Relaxed structures: P63mc AlN(10-10) on Pna21 ZnSiN2(100)

2 cells of AlN(10-10) on 1 of ZnSiN2(100), with [0001] along [001]; the film is strained by +0.9% and +0.7% in the plane and −0.4% along its normal. The learned potential PET-MAD placed the film on the substrate, for up to three pairs of terminations. DFT then relaxed up to 6 Å on each side of the interface, with the rest of the substrate held and the rest of the film rigid, and the same atoms of each slab alone.

The interface (28 Al, 56 N, 14 Si and 14 Zn atoms), relaxed in r2SCAN+rVV10:
112
Lattice="5.0186 0 0 0 6.2443 0 0 0 50.4" pbc="T T F"
N 0.488 5.348 7.563
Zn 2.351 5.465 7.798
N 0.771 2.506 7.873
Si 2.385 2.41 8.122
N 3.296 3.793 8.341
Zn 5.017 0.754 8.391
Si 0.037 3.984 8.416
N 3.017 0.945 8.683
N 0.461 4.049 10.167
N 0.776 0.621 10.448
Si 2.495 0.767 10.383
Zn 2.489 3.928 10.366
N 3.289 5.623 11.021
Zn 0.011 2.342 11.145
Si 0.016 5.458 11.094
N 2.993 2.179 11.281
N 0.476 5.296 12.776
Zn 2.51 5.467 12.903
Si 2.506 2.341 12.96
N 0.771 2.505 13.048
N 3.28 3.739 13.631
Si 5.015 3.903 13.719
Zn 0 0.777 13.776
N 2.985 0.948 13.903
N 0.476 4.071 15.39
Zn 2.51 3.899 15.517
Si 2.506 0.781 15.574
N 0.771 0.617 15.662
N 3.28 5.627 16.245
Si 5.015 5.463 16.334
Zn 0 2.345 16.39
N 2.985 2.174 16.517
N 0.476 5.296 18.005
Zn 2.51 5.467 18.132
Si 2.506 2.341 18.188
N 0.771 2.505 18.277
N 3.28 3.739 18.859
Si 5.015 3.903 18.948
Zn 0 0.777 19.005
N 2.985 0.948 19.132
N 0.476 4.07 20.616
Zn 2.501 3.909 20.732
Si 2.508 0.788 20.805
N 0.772 0.609 20.901
N 3.279 5.623 21.465
Zn 5.015 2.342 21.599
Si 5.012 5.452 21.573
N 2.985 2.207 21.724
N 0.456 5.26 23.254
Zn 2.497 5.454 23.336
Si 2.496 2.298 23.399
N 0.759 2.492 23.464
Zn 4.988 0.764 24.234
N 3.249 3.717 24.2
Si 0.011 3.859 24.194
N 2.979 0.897 24.251
N 0.575 3.932 25.884
Al 2.465 0.798 26.024
Al 2.521 3.888 25.98
N 0.606 0.785 26.123
Al 4.992 2.336 26.882
N 3.093 2.365 26.904
N 3.095 5.447 26.854
Al 4.996 5.487 26.881
N 0.58 2.367 28.673
Al 2.486 2.353 28.682
N 0.58 5.45 28.671
Al 2.488 5.461 28.661
N 3.089 0.781 29.547
Al 5.002 0.786 29.549
N 3.09 3.912 29.561
Al 4.993 3.909 29.567
N 0.58 0.786 31.349
Al 2.488 0.786 31.346
N 0.58 3.908 31.349
Al 2.488 3.908 31.346
N 3.089 2.347 32.231
Al 4.997 2.347 32.234
N 3.089 5.469 32.231
Al 4.997 5.469 32.234
N 0.58 2.347 34.024
Al 2.488 2.347 34.022
N 0.58 5.469 34.024
Al 2.488 5.469 34.022
N 3.089 0.786 34.907
Al 4.997 0.786 34.91
N 3.089 3.908 34.907
Al 4.997 3.908 34.91
N 0.58 0.786 36.7
Al 2.488 0.786 36.697
N 0.58 3.908 36.7
Al 2.488 3.908 36.697
N 3.089 2.347 37.583
Al 4.997 2.347 37.586
N 3.089 5.469 37.583
Al 4.997 5.469 37.586
N 0.588 2.346 39.38
Al 2.502 2.347 39.38
N 0.588 5.469 39.38
Al 2.502 5.469 39.38
N 3.091 0.786 40.248
Al 4.984 0.786 40.218
N 3.091 3.908 40.248
Al 4.984 3.908 40.218
N 0.61 0.785 42.068
Al 2.52 0.785 42.121
N 0.61 3.907 42.068
Al 2.52 3.907 42.121
Al 4.873 2.346 42.68
Al 4.873 5.469 42.68
N 3.12 2.346 42.867
N 3.12 5.468 42.867

The slab of Pna21 ZnSiN2(100) alone (28 N, 14 Si and 14 Zn atoms), relaxed in r2SCAN+rVV10:
56
Lattice="5.0186 0 0 0 6.2443 0 0 0 30.24" pbc="T T F"
N 0.488 5.348 6.73
N 0.771 2.506 7.04
Zn 2.351 5.465 6.965
Si 2.385 2.41 7.289
N 3.296 3.793 7.507
Zn 5.017 0.754 7.558
Si 0.037 3.984 7.582
N 3.017 0.945 7.849
N 0.461 4.049 9.333
Zn 2.489 3.928 9.533
N 0.776 0.621 9.615
Si 2.495 0.767 9.55
N 3.289 5.623 10.187
Zn 0.011 2.342 10.312
Si 0.016 5.458 10.261
N 2.993 2.179 10.448
N 0.476 5.296 11.942
Si 2.506 2.341 12.126
Zn 2.51 5.467 12.069
N 0.771 2.505 12.215
N 3.28 3.739 12.797
Zn 0 0.777 12.942
Si 5.015 3.903 12.886
N 2.985 0.948 13.069
N 0.476 4.071 14.557
Si 2.506 0.781 14.74
Zn 2.51 3.899 14.684
N 0.771 0.617 14.829
N 3.28 5.627 15.412
Si 5.015 5.463 15.5
Zn 0 2.345 15.557
N 2.985 2.174 15.684
N 0.476 5.296 17.171
Zn 2.51 5.467 17.298
Si 2.506 2.341 17.355
N 0.771 2.505 17.443
N 3.28 3.739 18.026
Si 5.015 3.903 18.114
Zn 0 0.777 18.171
N 2.985 0.948 18.298
N 0.482 4.065 19.792
Zn 2.518 3.902 19.934
Si 2.521 0.785 19.982
N 0.777 0.622 20.056
N 3.286 5.623 20.628
Zn 4.993 2.317 20.714
Si 5.004 5.475 20.695
N 2.968 2.193 20.911
N 0.505 5.292 22.393
Si 2.549 2.256 22.669
N 0.793 2.453 22.735
Zn 2.512 5.48 22.681
Si 4.898 3.831 22.969
N 3.284 3.732 23.213
Zn 4.87 0.775 23.281
N 3.001 0.887 23.514

The strained slab of P63mc AlN(10-10) alone (28 Al and 28 N atoms), relaxed in r2SCAN+rVV10:
56
Lattice="5.0186 0 0 0 6.2443 0 0 0 30.24" pbc="T T F"
N 0.618 0.786 6.711
N 0.618 3.909 6.711
Al 2.37 0.787 6.9
Al 2.37 3.909 6.9
Al 0.019 2.348 7.455
N 3.126 2.348 7.519
Al 0.019 5.47 7.455
N 3.127 5.47 7.519
N 0.588 2.348 9.332
N 0.588 5.47 9.332
Al 2.483 2.348 9.359
Al 2.483 5.47 9.359
N 3.102 0.787 10.205
Al 5.017 0.787 10.198
N 3.101 3.909 10.205
Al 5.017 3.909 10.198
N 0.587 0.787 12.003
Al 2.494 0.787 12
N 0.587 3.909 12.003
Al 2.494 3.909 12
N 3.095 2.348 12.885
Al 5.003 2.348 12.888
N 3.095 5.47 12.885
Al 5.003 5.47 12.888
N 0.587 2.348 14.679
Al 2.494 2.348 14.676
N 0.587 5.47 14.679
Al 2.494 5.47 14.676
N 3.095 0.787 15.561
Al 5.003 0.787 15.564
N 3.095 3.909 15.561
Al 5.003 3.909 15.564
N 0.587 0.787 17.354
Al 2.494 0.787 17.352
N 0.587 3.909 17.354
Al 2.494 3.909 17.352
N 3.095 2.348 18.237
Al 5.003 2.348 18.24
N 3.095 5.47 18.237
Al 5.003 5.47 18.24
N 0.595 2.348 20.034
Al 2.508 2.348 20.035
N 0.595 5.47 20.034
Al 2.508 5.47 20.035
N 3.097 0.787 20.903
Al 4.99 0.787 20.872
N 3.097 3.909 20.903
Al 4.99 3.909 20.872
N 0.616 0.786 22.723
N 0.616 3.908 22.723
Al 2.526 0.786 22.776
Al 2.526 3.908 22.776
Al 4.88 2.347 23.334
Al 4.88 5.47 23.334
N 3.126 2.347 23.521
N 3.126 5.469 23.521
